Relaxed surfaces of RuCu7V8O32 (C2/m)

Miller indices refer to the conventional cell with roughly a = 11.5 Å, b = 12.3 Å, c = 7.2 Å, beta = 88.9°. A slab's termination, or an adsorbate's site, needn't be the most stable one. Unless it was free, the lattice is the bulk crystal's, which may come from another functional.

A (001) slab (14 Cu, 64 O, 2 Ru and 16 V atoms, net moment 7.2 μB), relaxed in r2SCAN with the first 40 atoms held:
96
Lattice="8.3906 0 0 -0.656 8.3649 0 0 0 28.3396" pbc="T T F"
V 5.091 1.101 12.242
V 0.7 5.162 12.242
O 1.89 0.251 12.384
O 0.102 1.903 12.384
Cu 1.94 2.098 12.439
Ru 0 0 12.529
O 3.766 2.318 12.518
O 2.017 3.936 12.518
Cu 3.867 4.182 12.529
O 5.718 4.429 12.541
O 3.968 6.047 12.541
Cu 5.795 6.267 12.62
O 7.632 6.461 12.674
O 5.845 8.114 12.674
V 7.035 3.203 12.817
V 2.643 7.264 12.817
O 6.183 2.119 13.772
O 8.051 4.107 13.785
O 1.629 6.33 13.772
O 3.465 8.347 13.785
O 0.131 0.142 14.554
O 1.921 2.077 14.78
O 3.854 4.168 14.913
O 5.73 6.197 15.03
V 1.01 1.092 15.71
V 4.761 5.149 15.917
O 4.271 1.813 16.139
O 1.473 4.4 16.139
O 6.053 0.146 16.153
Cu 6.119 2.017 16.167
O 7.979 2.228 16.18
O 6.178 3.874 16.194
Cu 8.021 4.137 16.167
O -0.328 6.046 16.153
Cu 1.532 6.258 16.167
O 3.38 6.462 16.194
O 1.598 8.129 16.18
Cu 3.497 8.32 16.167
V 2.89 3.126 16.416
V 6.641 7.182 16.623
O 1.86 2.012 7.222
O 5.73 6.197 7.226
O 3.88 4.196 7.623
O 0.007 0.007 7.867
V 4.964 5.369 8.344
V 1.147 1.241 8.417
O 4.365 1.901 8.722
O 6.277 3.993 8.735
O 1.553 4.5 8.722
O 3.49 6.57 8.735
O 6.1 0.292 8.842
Cu 6.193 2.144 8.805
O 8.024 2.401 8.781
O -0.186 6.104 8.842
Cu 1.654 6.341 8.805
O 1.766 8.187 8.781
Cu 4.254 0.05 8.881
Cu -0.283 4.245 8.881
V 3.067 3.317 9.048
V 6.905 7.467 9.238
O 1.98 2.141 9.821
O 5.816 6.29 9.831
O 3.826 4.138 10.202
O 7.61 8.23 10.563
O 4.268 0.019 11.269
O 6.096 2.037 11.279
O -0.314 4.256 11.269
O 1.554 6.237 11.279
O 1.928 2.085 17.314
O 3.808 4.119 17.416
O 5.796 6.268 17.635
O 7.678 8.304 17.746
O 4.304 0.103 18.525
O -0.233 4.299 18.525
O 6.153 2.061 19.024
O 1.574 6.296 19.024
Ru 7.701 8.329 19.498
V 4.956 0.958 19.723
V 0.568 5.016 19.723
O 3.74 2.306 20.036
O 2.007 3.909 20.036
Cu 3.827 4.139 20
O 1.748 0.18 20.097
O 0.043 1.757 20.097
Cu 1.896 2.05 20.078
O 5.633 4.355 20.125
O 3.901 5.956 20.125
Cu 5.76 6.229 20.141
O 7.626 6.529 20.078
O 5.913 8.113 20.078
V 6.87 3.027 20.474
V 2.48 7.085 20.474
O 8.055 4.173 21.113
O 3.531 8.356 21.113
O 6.192 2.182 21.639
O 1.691 6.343 21.639

A (001) slab (14 Cu, 64 O, 2 Ru and 16 V atoms, net moment 8 μB), relaxed in r2SCAN with the first 42 atoms held:
96
Lattice="8.3906 0 0 -0.656 8.3649 0 0 0 28.8821" pbc="T T F"
V 5.091 1.101 12.016
V 0.7 5.162 12.016
O 1.89 0.251 12.158
O 0.102 1.903 12.158
Cu 1.94 2.098 12.213
Ru 0 0 12.303
O 3.766 2.318 12.292
O 2.017 3.936 12.292
Cu 3.867 4.182 12.303
O 5.718 4.429 12.314
O 3.968 6.047 12.314
Cu 5.795 6.267 12.394
O 7.632 6.461 12.448
O 5.845 8.114 12.448
V 7.035 3.203 12.591
V 2.643 7.264 12.591
O 6.183 2.119 13.546
O 1.629 6.33 13.546
O 8.051 4.107 13.559
O 3.465 8.347 13.559
O 0.131 0.142 14.328
O 1.921 2.077 14.554
O 3.854 4.168 14.687
O 5.73 6.197 14.804
V 1.01 1.092 15.484
V 4.761 5.149 15.691
O 6.053 0.146 15.927
O 4.271 1.813 15.913
Cu 6.119 2.017 15.94
Cu 8.021 4.137 15.94
O 1.473 4.4 15.913
O -0.328 6.046 15.927
Cu 1.532 6.258 15.94
Cu 3.497 8.32 15.94
O 7.979 2.228 15.954
O 6.178 3.874 15.968
O 3.38 6.462 15.968
O 1.598 8.129 15.954
V 2.89 3.126 16.19
V 6.641 7.182 16.397
O 1.921 2.077 17.077
O 3.797 4.107 17.193
O 3.904 4.222 7.367
O 1.937 2.095 7.466
O 5.839 6.315 7.51
V 4.875 5.272 8.35
O 6.19 0.214 8.587
O 4.336 1.901 8.585
O 8.014 2.183 8.628
O 6.213 3.932 8.587
O 1.556 4.472 8.585
O -0.271 6.188 8.587
O 3.434 6.501 8.587
O 1.549 8.16 8.628
Cu 4.206 0.013 8.701
V 1.23 1.33 8.74
Cu 6.169 2.073 8.733
V 3.072 3.323 8.727
Cu -0.316 4.194 8.701
Cu 1.585 6.312 8.733
V 6.712 7.259 9.148
O 3.88 4.197 9.866
O 2.033 2.199 9.951
O 5.773 6.243 10.026
O 7.628 8.249 10.253
O 4.269 0.026 11.026
O 6.101 2.034 11.048
O -0.308 4.258 11.026
O 1.551 6.242 11.048
O 7.637 8.259 17.151
O 5.743 6.211 17.396
O 8.057 4.201 18.261
O 3.558 8.361 18.261
O 6.065 1.974 18.724
O 1.493 6.201 18.724
V 4.885 0.876 19.429
V 0.491 4.939 19.429
Cu 3.747 4.052 19.634
Cu 1.787 1.933 19.698
O 3.634 2.203 19.689
O 1.912 3.795 19.689
O 5.569 4.297 19.746
O 3.849 5.888 19.746
Cu 5.675 6.138 19.729
O 1.666 0.069 19.898
O -0.061 1.666 19.898
O 7.502 6.391 19.869
O 5.785 7.979 19.869
V 6.815 2.956 20.163
V 2.414 7.025 20.163
Ru 7.596 8.215 20.458
O 7.979 4.081 20.838
O 3.445 8.274 20.838
O 6.077 2.139 21.319
O 1.657 6.225 21.319
O 7.592 8.21 22.091
